Relaxed point defects in LaZr3N5 (Cmcm)

Each is one defect in a periodic cell, named by the atoms that it adds and removes. Nearby atoms may have rearranged, and its site needn't be the most stable one. Unless it was free, the lattice is the bulk crystal's, which may come from another functional.

Zr in place of one N atom (La10N49Zr31, charge +7), loosely relaxed in r2SCAN:
90
Lattice="-8.1631 -5.4159 0 8.1631 -5.4159 0 0 0 13.7524" pbc="T T T"
N -1.584 -9.374 0.744
N 1.638 -9.37 0.677
N -3.243 -4.016 0.717
N -0.008 -3.989 0.711
N 3.263 -3.974 0.724
Zr 0.114 -7.846 0.997
Zr -3.411 -7.913 1.291
Zr -1.641 -2.588 1.459
Zr 1.584 -2.513 1.516
Zr 3.248 -7.948 1.555
N 1.579 -6.598 1.833
N -1.583 -6.655 1.923
N 4.897 -6.574 1.864
N -4.927 -6.545 1.863
N -0.011 -1.143 1.861
N -3.131 -8.709 3.436
Zr -1.365 -7.958 3.436
La 6.457 -5.607 3.435
La -6.533 -5.249 3.435
La -3.278 -5.101 3.436
La 3.28 -5.096 3.434
La 0.042 -5.049 3.436
N -4.975 -3.425 3.438
N 1.659 -3.353 3.438
N -1.648 -3.294 3.437
N -1.583 -6.656 4.951
N 1.581 -6.598 5.041
N 4.898 -6.573 5.011
N -4.928 -6.545 5.012
N -0.011 -1.142 5.014
Zr 3.25 -7.948 5.32
Zr -1.64 -2.587 5.415
Zr 1.583 -2.512 5.36
Zr -3.411 -7.912 5.583
Zr 0.115 -7.843 5.879
N -1.583 -9.374 6.131
N 1.638 -9.371 6.198
N -3.242 -4.016 6.159
N -0.009 -3.989 6.163
N 3.263 -3.975 6.151
Zr 4.918 -5.464 6.897
Zr -4.943 -5.404 6.892
Zr 1.711 -5.357 6.9
Zr -1.679 -5.349 6.931
Zr -0.019 -0.021 6.894
N -3.279 -6.87 7.505
N 0.032 -6.847 7.618
N 3.307 -6.842 7.569
N -1.632 -1.441 7.572
N 1.619 -1.44 7.576
Zr -3.267 -2.882 8.418
Zr 0.009 -2.891 8.408
Zr -1.648 -8.344 8.5
Zr 1.692 -8.332 8.509
Zr 3.249 -2.882 8.456
N 0.004 -9.686 8.733
N -4.891 -4.286 8.726
N -1.629 -4.306 8.704
N 1.65 -4.28 8.717
N 4.911 -4.275 8.71
N 4.905 -7.492 10.314
N -4.877 -7.439 10.314
N -1.636 -7.4 10.314
N 1.656 -7.396 10.314
La -6.557 -5.716 10.312
La 3.307 -5.661 10.313
La 6.545 -5.732 10.313
La -3.274 -5.629 10.312
La 0.016 -5.639 10.314
N 0.002 -2.091 10.314
N 0.003 -9.687 11.895
N -4.891 -4.287 11.901
N -1.63 -4.305 11.922
N 1.649 -4.28 11.909
N 4.91 -4.276 11.917
Zr -1.648 -8.345 12.128
Zr 1.692 -8.334 12.117
Zr -3.268 -2.882 12.21
Zr 0.009 -2.892 12.219
Zr 3.248 -2.883 12.172
N 0.031 -6.847 13.01
N -3.279 -6.869 13.121
N 3.307 -6.842 13.059
N -1.632 -1.44 13.056
N 1.618 -1.44 13.052
Zr 4.915 -5.465 13.731
Zr -4.943 -5.404 13.736
Zr 1.71 -5.355 13.726
Zr -1.679 -5.348 13.695
Zr -0.019 -0.021 13.735

Zr in place of one N atom (La10N49Zr31, charge +4, atomic moments summing to 0.6 μB), loosely relaxed in r2SCAN:
90
Lattice="-8.1631 -5.4159 0 8.1631 -5.4159 0 0 0 13.7524" pbc="T T T"
Zr 0.005 -10.679 0.034
Zr -1.702 -5.352 0.115
Zr 1.712 -5.349 0.124
N -1.617 -9.329 0.633
N 1.623 -9.331 0.637
N 3.307 -3.952 0.719
N -3.3 -3.95 0.717
N 0.002 -3.904 0.727
Zr -3.275 -7.934 1.507
Zr 0.002 -7.873 1.514
Zr 3.28 -7.934 1.507
Zr -1.628 -2.477 1.559
Zr 1.631 -2.474 1.56
N -4.899 -6.524 1.814
N 4.902 -6.524 1.814
N 0.001 -1.08 1.838
N -1.632 -6.542 1.873
N 1.636 -6.541 1.876
N -0.003 -8.804 3.415
La -3.286 -5.162 3.375
La 3.288 -5.161 3.379
La -6.53 -5.148 3.405
La 0 -5.144 3.431
La 6.529 -5.148 3.403
N -4.904 -3.383 3.401
N -1.643 -3.383 3.408
N 1.637 -3.383 3.407
N 4.9 -3.385 3.399
N -4.912 -6.595 4.976
N -1.623 -6.626 4.991
N 1.615 -6.63 5
N 4.904 -6.598 4.978
N -0.003 -1.158 4.998
Zr -3.281 -7.99 5.296
Zr -0.003 -8.009 5.275
Zr 3.272 -7.992 5.297
Zr -1.613 -2.514 5.276
Zr 1.608 -2.516 5.275
N -3.276 -4.052 6.113
N -0.001 -4.064 6.087
N 3.273 -4.057 6.109
N -1.655 -9.45 6.194
N 1.653 -9.452 6.191
Zr -1.765 -5.368 6.645
Zr 1.752 -5.362 6.652
Zr -4.915 -5.536 6.814
Zr 4.899 -5.532 6.808
Zr -0.007 -0.06 6.88
N -3.362 -6.987 7.507
N 3.361 -6.979 7.525
N -1.612 -1.54 7.569
N 1.616 -1.541 7.567
Zr -1.813 -8.536 8.292
Zr 1.802 -8.53 8.299
Zr -0.004 -3.009 8.418
Zr -3.244 -2.887 8.383
Zr 3.23 -2.89 8.392
N -0.002 -9.69 8.675
N -1.475 -4.59 8.695
N 1.487 -4.574 8.693
N -4.835 -4.365 8.71
N 4.83 -4.369 8.709
Zr -0.022 -6.359 8.856
N -1.463 -7.34 10.128
N 1.467 -7.34 10.136
La 3.24 -5.704 10.241
N -4.881 -7.486 10.267
N 4.892 -7.497 10.264
La 6.549 -5.75 10.343
La -6.545 -5.748 10.346
La -3.231 -5.689 10.256
N 0.003 -2.19 10.353
La 0.021 -5.235 11.082
N 0.002 -9.624 11.856
N -4.944 -4.227 11.853
N 4.952 -4.227 11.851
N -1.719 -4.189 12.048
N 1.723 -4.175 12.061
Zr -1.605 -8.266 12.162
Zr 1.615 -8.259 12.159
Zr -3.325 -2.876 12.222
Zr 3.339 -2.876 12.217
Zr 0.005 -2.651 12.431
N -3.262 -6.805 13.036
N 3.264 -6.806 13.036
N -1.621 -1.355 13.019
N 1.62 -1.349 13.021
N 0.002 -6.777 13.066
Zr -4.916 -5.391 13.719
Zr 4.922 -5.391 13.72

Zr in place of one N atom (La10N49Zr31, charge +6, atomic moments summing to 0.4 μB), loosely relaxed in r2SCAN:
90
Lattice="-8.1631 -5.4159 0 8.1631 -5.4159 0 0 0 13.7524" pbc="T T T"
N -1.6 -9.382 0.705
N 1.645 -9.373 0.668
N -3.243 -4.014 0.712
N -0.008 -3.989 0.707
N 3.26 -3.974 0.714
Zr 0.129 -7.856 1.03
Zr -3.419 -7.914 1.282
Zr 3.268 -7.938 1.547
Zr -1.638 -2.587 1.467
Zr 1.585 -2.503 1.528
N 1.601 -6.587 1.824
N -4.924 -6.548 1.848
N -1.587 -6.649 1.906
N 4.9 -6.574 1.853
N -0.015 -1.143 1.852
Zr -1.402 -7.954 3.437
La 6.476 -5.579 3.439
La -6.568 -5.163 3.437
La -3.3 -5.112 3.435
La 0.045 -5.061 3.435
La 3.281 -5.101 3.436
N -4.957 -3.408 3.437
N 1.651 -3.362 3.437
N -1.647 -3.312 3.437
N 4.991 -3.314 3.437
N -1.587 -6.65 4.969
N 1.602 -6.587 5.049
N 4.9 -6.574 5.023
N -4.923 -6.549 5.026
N -0.014 -1.143 5.023
Zr 3.268 -7.938 5.328
Zr 1.586 -2.502 5.347
Zr -1.638 -2.587 5.407
Zr -3.42 -7.915 5.593
Zr 0.131 -7.855 5.845
N -1.598 -9.383 6.17
N 1.645 -9.374 6.206
N -3.242 -4.014 6.162
N -0.008 -3.989 6.166
N 3.26 -3.975 6.161
Zr 4.928 -5.454 6.899
Zr -4.944 -5.401 6.891
Zr -1.669 -5.357 6.929
Zr 1.706 -5.366 6.902
Zr -0.021 -0.022 6.901
N -3.276 -6.869 7.517
N 0.032 -6.855 7.607
N 3.305 -6.846 7.58
N -1.63 -1.442 7.58
N 1.619 -1.441 7.582
Zr -3.267 -2.883 8.417
Zr 0.011 -2.892 8.408
Zr -1.646 -8.349 8.492
Zr 1.689 -8.331 8.501
Zr 3.248 -2.886 8.458
N 0.005 -9.69 8.742
N -4.89 -4.285 8.731
N -1.627 -4.309 8.708
N 1.65 -4.279 8.723
N 4.905 -4.277 8.723
N 4.907 -7.495 10.313
N -4.878 -7.437 10.314
N -1.635 -7.403 10.314
N 1.652 -7.402 10.313
La -6.555 -5.714 10.313
La 3.304 -5.667 10.314
La 6.543 -5.733 10.313
La -3.272 -5.634 10.314
La 0.015 -5.642 10.316
N 0.003 -2.091 10.314
N 0.005 -9.691 11.886
N -4.891 -4.286 11.895
N -1.629 -4.307 11.92
N 1.649 -4.279 11.903
N 4.905 -4.277 11.904
Zr -1.646 -8.348 12.136
Zr 1.688 -8.331 12.125
Zr -3.269 -2.882 12.21
Zr 0.01 -2.893 12.22
Zr 3.249 -2.886 12.169
N 0.032 -6.855 13.022
N 3.304 -6.846 13.047
N -1.63 -1.441 13.047
N 1.618 -1.441 13.045
N -3.277 -6.869 13.11
Zr 4.925 -5.455 13.728
Zr -4.945 -5.401 13.736
Zr -1.67 -5.357 13.698
Zr 1.707 -5.364 13.724
Zr -0.021 -0.021 13.727

Zr in place of one La atom (La9N50Zr31, charge +1), loosely relaxed in r2SCAN:
90
Lattice="-8.1631 -5.4159 0 8.1631 -5.4159 0 0 0 13.7524" pbc="T T T"
Zr -0.001 -10.819 0.026
Zr -4.897 -5.387 0.003
Zr 4.898 -5.387 0.005
N -1.642 -9.373 0.709
N 1.643 -9.372 0.709
N -3.293 -3.957 0.687
N 3.294 -3.957 0.684
N -0.001 -4.041 0.858
Zr -3.263 -7.939 1.543
Zr 3.263 -7.941 1.541
Zr -1.656 -2.483 1.508
Zr 1.655 -2.481 1.508
Zr 0 -7.913 1.575
N -4.902 -6.565 1.863
N 4.901 -6.564 1.864
N -1.558 -6.459 1.907
N 1.558 -6.457 1.909
N 0 -1.14 1.865
Zr 0.001 -4.896 2.901
N -0.002 -8.814 3.425
N -1.508 -3.524 3.382
N 1.505 -3.524 3.382
N 4.878 -3.352 3.428
N -4.883 -3.35 3.429
La -3.235 -5.195 3.482
La 3.236 -5.197 3.484
La -6.517 -5.133 3.452
La 6.518 -5.134 3.453
N -4.934 -6.593 5.012
N 4.935 -6.593 5.013
N -1.667 -6.546 5.007
N 1.666 -6.547 5.01
N 0 -1.174 4.989
Zr 0 -7.82 5.266
Zr -1.612 -2.549 5.339
Zr 1.614 -2.549 5.338
Zr -3.265 -7.951 5.354
Zr 3.265 -7.951 5.354
N -1.642 -9.407 6.154
N 1.644 -9.407 6.154
N -3.25 -3.998 6.152
N 3.252 -3.999 6.152
N 0.002 -3.934 6.277
Zr 0 -10.798 6.832
Zr -4.909 -5.439 6.865
Zr -1.627 -5.407 6.86
Zr 1.627 -5.408 6.862
Zr 4.908 -5.439 6.865
N 0 -6.853 7.541
N -1.635 -1.454 7.546
N 1.635 -1.453 7.545
N -3.267 -6.861 7.564
N 3.267 -6.861 7.565
Zr -1.633 -8.306 8.381
Zr 1.633 -8.307 8.381
Zr -3.265 -2.902 8.41
Zr 0.001 -2.902 8.369
Zr 3.266 -2.901 8.41
N 0 -9.703 8.698
N -4.9 -4.286 8.714
N -1.64 -4.286 8.738
N 1.642 -4.287 8.739
N 4.9 -4.285 8.713
N -4.897 -7.456 10.319
N -1.628 -7.469 10.302
N 1.633 -7.469 10.302
N 4.901 -7.456 10.318
La -6.529 -5.664 10.29
La -3.263 -5.685 10.294
La 0 -5.675 10.311
La 3.262 -5.685 10.296
La 6.527 -5.663 10.291
N 0.002 -2.026 10.318
N 0.001 -9.697 11.908
N -4.9 -4.277 11.899
N -1.619 -4.257 11.922
N 1.619 -4.257 11.923
N 4.9 -4.277 11.9
Zr -1.62 -8.312 12.208
Zr 1.62 -8.31 12.208
Zr -3.268 -2.891 12.22
Zr -0.001 -2.855 12.178
Zr 3.266 -2.892 12.221
N -0.001 -6.836 13.043
N -3.245 -6.83 13.069
N 3.245 -6.831 13.071
N -1.625 -1.441 13.095
N 1.624 -1.442 13.096
Zr -1.662 -5.436 13.718
Zr 1.663 -5.435 13.721

La in place of one Zr atom (La21N100Zr59, charge -1), relaxed in r2SCAN:
180
Lattice="6.5305 10.8318 0 9.7958 -10.8318 0 1.6326 -5.4159 -13.7524" pbc="T T T"
N 8.139 -9.355 -13.089
N 11.426 -9.385 -13.061
N 14.723 -9.354 -13.09
N 3.35 -4.019 -13.126
N 6.557 -3.973 -13.061
N 9.796 -3.977 -13.064
N 13.034 -3.974 -13.062
N 16.243 -4.021 -13.125
N 8.167 1.441 -13.058
N 11.425 1.437 -13.061
Zr 6.538 -7.938 -12.222
Zr 9.795 -7.931 -12.228
Zr 13.059 -7.931 -12.228
Zr 4.952 -2.499 -12.236
Zr 8.179 -2.53 -12.223
Zr 11.415 -2.531 -12.223
Zr 14.641 -2.502 -12.235
Zr 6.526 2.897 -12.226
Zr 9.798 2.897 -12.22
La 11.43 -13.331 -12.014
N 9.584 -11.824 -11.898
N 13.275 -11.819 -11.897
N 4.905 -6.567 -11.907
N 11.426 -6.551 -11.898
N 14.682 -6.564 -11.906
N 8.165 -6.546 -11.895
N 6.579 -1.13 -11.901
N 9.796 -1.133 -11.894
N 13.015 -1.132 -11.901
N 8.17 4.286 -11.893
La 8.158 -10.572 -10.321
La 11.427 -10.492 -10.27
N 6.52 -8.788 -10.312
N 9.796 -8.77 -10.308
N 13.058 -8.779 -10.306
La 3.303 -5.23 -10.251
La 9.797 -5.166 -10.309
La 16.293 -5.234 -10.251
La 6.528 -5.145 -10.32
La 13.065 -5.145 -10.32
N 4.887 -3.366 -10.321
N 8.165 -3.391 -10.313
N 11.427 -3.389 -10.313
N 14.706 -3.369 -10.32
La 4.906 0.263 -10.32
La 8.162 0.265 -10.32
La 11.429 0.261 -10.321
N 9.797 2.043 -10.307
N 6.541 2.061 -10.307
N 1.633 -3.655 -10.02
N 9.812 -11.988 -8.725
N 4.901 -6.573 -8.704
N 8.16 -6.556 -8.726
N 11.429 -6.553 -8.724
N 14.691 -6.569 -8.702
N 3.251 -1.155 -8.725
N 6.533 -1.149 -8.725
N 9.796 -1.146 -8.73
N 13.06 -1.149 -8.727
N 8.166 4.238 -8.686
Zr 6.531 -7.942 -8.41
Zr 9.793 -7.935 -8.395
Zr 13.061 -7.931 -8.397
Zr 4.896 -2.53 -8.411
Zr 8.163 -2.529 -8.411
Zr 11.431 -2.528 -8.41
Zr 14.698 -2.529 -8.411
Zr 6.535 2.866 -8.385
Zr 9.797 2.864 -8.387
Zr 1.633 -2.557 -8.329
N 8.165 -9.403 -7.567
N 11.427 -9.406 -7.59
N 6.531 -3.987 -7.569
N 9.796 -3.986 -7.567
N 13.061 -3.985 -7.568
N 4.9 1.425 -7.559
N 8.163 1.417 -7.563
N 11.428 1.424 -7.565
N 3.297 -3.989 -7.498
N 16.296 -3.989 -7.497
Zr 9.791 -10.839 -6.87
Zr 4.898 -5.414 -6.856
Zr 8.161 -5.422 -6.869
Zr 11.428 -5.419 -6.869
Zr 14.695 -5.411 -6.855
Zr 3.269 -0.008 -6.871
Zr 6.529 -0.017 -6.867
Zr 9.797 -0.017 -6.87
Zr 13.064 -0.006 -6.874
Zr 8.164 5.386 -6.844
N 6.539 -6.862 -6.168
N 9.796 -6.861 -6.182
N 13.053 -6.863 -6.172
N 4.898 -1.441 -6.176
N 8.164 -1.447 -6.181
N 11.428 -1.445 -6.182
N 14.695 -1.438 -6.177
N 6.533 3.97 -6.16
N 9.795 3.969 -6.161
N 1.634 -1.443 -6.15
Zr 8.162 -8.314 -5.336
Zr 11.429 -8.312 -5.333
Zr 3.27 -2.908 -5.33
Zr 6.534 -2.899 -5.331
Zr 9.795 -2.906 -5.338
Zr 13.058 -2.894 -5.331
Zr 16.322 -2.905 -5.329
Zr 4.897 2.514 -5.338
Zr 8.164 2.508 -5.326
Zr 11.431 2.515 -5.338
N 9.8 -9.7 -5.022
N 4.911 -4.285 -4.999
N 8.164 -4.283 -5.019
N 11.43 -4.28 -5.018
N 14.681 -4.282 -4.998
N 3.262 1.132 -5.024
N 6.531 1.131 -5.017
N 9.798 1.13 -5.019
N 13.061 1.132 -5.022
N 8.163 6.547 -5.001
N 8.162 -7.465 -3.437
N 11.431 -7.463 -3.439
La 6.534 -5.692 -3.433
La 9.796 -5.696 -3.419
La 13.06 -5.689 -3.434
N 3.269 -2.036 -3.43
N 6.532 -2.033 -3.443
N 9.794 -2.038 -3.444
N 13.065 -2.025 -3.44
La 1.634 -0.27 -3.445
La 4.899 -0.269 -3.433
La 8.163 -0.272 -3.434
La 11.427 -0.269 -3.438
La 14.695 -0.26 -3.436
N 4.903 3.375 -3.443
N 8.165 3.372 -3.435
N 11.425 3.375 -3.443
La 6.532 5.145 -3.426
La 9.797 5.145 -3.427
N 6.528 8.8 -3.431
N 9.797 -9.685 -1.851
N 4.89 -4.282 -1.861
N 8.154 -4.263 -1.873
N 11.44 -4.26 -1.873
N 3.284 1.135 -1.873
N 6.536 1.132 -1.86
N 9.791 1.131 -1.86
N 13.043 1.134 -1.873
N 4.905 6.553 -1.861
N 8.165 6.552 -1.854
Zr 8.157 -8.318 -1.515
Zr 11.437 -8.321 -1.516
Zr 3.265 -2.892 -1.532
Zr 6.527 -2.9 -1.532
Zr 9.797 -2.896 -1.541
Zr 13.064 -2.896 -1.531
Zr 4.902 2.52 -1.54
Zr 8.163 2.517 -1.532
Zr 11.425 2.519 -1.54
Zr 6.534 7.944 -1.534
N 6.508 -6.855 -0.718
N 9.797 -6.796 -0.736
N 1.631 -1.446 -0.699
N 4.913 -1.443 -0.706
N 8.163 -1.437 -0.697
N 11.408 -1.448 -0.703
N 14.704 -1.436 -0.701
N 3.288 3.979 -0.717
N 6.541 3.981 -0.706
N 9.787 3.98 -0.706
Zr 8.152 -5.405 -0.009
Zr 11.443 -5.406 -0.009
Zr 0.001 -0.002 -0.003
Zr 3.264 0.006 -0.004
Zr 6.529 -0.004 -0.008
Zr 9.797 -0.006 -0.009
Zr 13.066 0.009 -0.006
Zr 4.912 5.428 -0.009
Zr 8.165 5.416 -0.002
Zr 11.416 5.425 -0.008
